Relaxed crystal structures

LiBaGe2 (Pnma), relaxed in PBE:
{"group": "Pnma", "cell": {"a": 7.482, "b": 4.644, "c": 11.935}, "sites": [["Ba", "4c", 0.1343, 0.75, 0.1407], ["Li", "4c", 0.6154, 0.75, 0.0634], ["Ge", "4c", 0.4644, 0.25, 0.1597], ["Ge", "4c", 0.7988, 0.25, 0.1517]]}

Li2La2Ge3 (Cmcm), relaxed in PBE:
{"group": "Cmcm", "cell": {"a": 4.552, "b": 19.072, "c": 7.051}, "sites": [["La", "4c", 0, 0.4485, 0.25], ["La", "4c", 0, 0.6594, 0.25], ["Ge", "8f", 0, 0.0612, 0.0693], ["Ge", "4c", 0, 0.2799, 0.25], ["Li", "8f", 0, 0.1896, 0.5624]]}

Li2Ba2Ge3 (Cmcm), relaxed in PBE:
{"group": "Cmcm", "cell": {"a": 4.857, "b": 20.737, "c": 7.364}, "sites": [["Ba", "4c", 0, 0.4401, 0.25], ["Ba", "4c", 0, 0.6596, 0.25], ["Ge", "8f", 0, 0.054, 0.0791], ["Ge", "4c", 0, 0.276, 0.25], ["Li", "8f", 0, 0.1907, 0.5587]]}

Li4La3Ge4 (Immm), relaxed in PBE:
{"group": "Immm", "cell": {"a": 4.529, "b": 6.982, "c": 15.008}, "sites": [["La", "2a", 0, 0, 0], ["La", "4j", 0.5, 0, 0.3676], ["Ge", "4i", 0, 0, 0.2135], ["Ge", "4h", 0, 0.1829, 0.5], ["Li", "8l", 0, 0.311, 0.3295]]}

LiLaGe (P-62m), relaxed in PBE:
{"group": "P-62m", "cell": {"a": 7.456, "c": 4.466}, "sites": [["La", "3g", 0.5818, 0, 0.5], ["Li", "3f", 0.2319, 0, 0], ["Ge", "2c", "1/3", "2/3", 0], ["Ge", "1b", 0, 0, 0.5]]}

Li2BaLaGe3 (Cmcm), relaxed in PBE:
{"group": "Cmcm", "cell": {"a": 4.671, "b": 19.964, "c": 7.179}, "sites": [["La", "4c", 0, 0.4492, 0.25], ["Ba", "4c", 0, 0.6635, 0.25], ["Ge", "8f", 0, 0.0571, 0.072], ["Ge", "4c", 0, 0.2891, 0.25], ["Li", "8f", 0, 0.1854, 0.5628]]}

Li2BaLaGe3 (Cmcm), relaxed in PBE:
{"group": "Cmcm", "cell": {"a": 4.645, "b": 19.626, "c": 7.414}, "sites": [["Ba", "4c", 0, 0.4436, 0.25], ["La", "4c", 0, 0.6595, 0.25], ["Ge", "8f", 0, 0.0595, 0.0797], ["Ge", "4c", 0, 0.2704, 0.25], ["Li", "8f", 0, 0.1906, 0.5603]]}

LiBaCuGe (P21/m), relaxed in PBE:
{"group": "P2_1/m", "cell": {"a": 6.858, "b": 4.374, "c": 6.251, "beta": 89.84}, "sites": [["Ba", "2e", 0.2648, 0.75, 0.1083], ["Ge", "2e", 0.2644, 0.25, 0.6729], ["Cu", "2e", 0.5586, 0.25, 0.4161], ["Li", "2e", 0.9403, 0.25, 0.4064]]}

LiBaNiGe (P21/m), relaxed in PBE:
{"group": "P2_1/m", "cell": {"a": 7.311, "b": 4.254, "c": 6.03, "beta": 94.05}, "sites": [["Ba", "2e", 0.2825, 0.75, 0.1121], ["Ge", "2e", 0.2806, 0.25, 0.603], ["Ni", "2e", 0.5655, 0.25, 0.4136], ["Li", "2e", 0.9271, 0.25, 0.3998]]}

LiBaPdGe (P21/m), relaxed in PBE:
{"group": "P2_1/m", "cell": {"a": 7.154, "b": 4.522, "c": 6.143, "beta": 91.15}, "sites": [["Ba", "2e", 0.2793, 0.75, 0.1241], ["Ge", "2e", 0.2621, 0.25, 0.6332], ["Pd", "2e", 0.5687, 0.25, 0.3888], ["Li", "2e", 0.9363, 0.25, 0.3911]]}

LiBaPtGe (P21/m), relaxed in PBE:
{"group": "P2_1/m", "cell": {"a": 7.273, "b": 4.457, "c": 6.199, "beta": 92.67}, "sites": [["Ba", "2e", 0.2859, 0.75, 0.1192], ["Ge", "2e", 0.2645, 0.25, 0.6247], ["Pt", "2e", 0.5705, 0.25, 0.3856], ["Li", "2e", 0.9331, 0.25, 0.3923]]}

LiBaCoGe (P21/m), relaxed in PBE:
{"group": "P2_1/m", "cell": {"a": 7.411, "b": 4.208, "c": 6.022, "beta": 93.81}, "sites": [["Ba", "2e", 0.282, 0.75, 0.1107], ["Ge", "2e", 0.2802, 0.25, 0.6034], ["Co", "2e", 0.5602, 0.25, 0.4267], ["Li", "2e", 0.9222, 0.25, 0.4016]]}
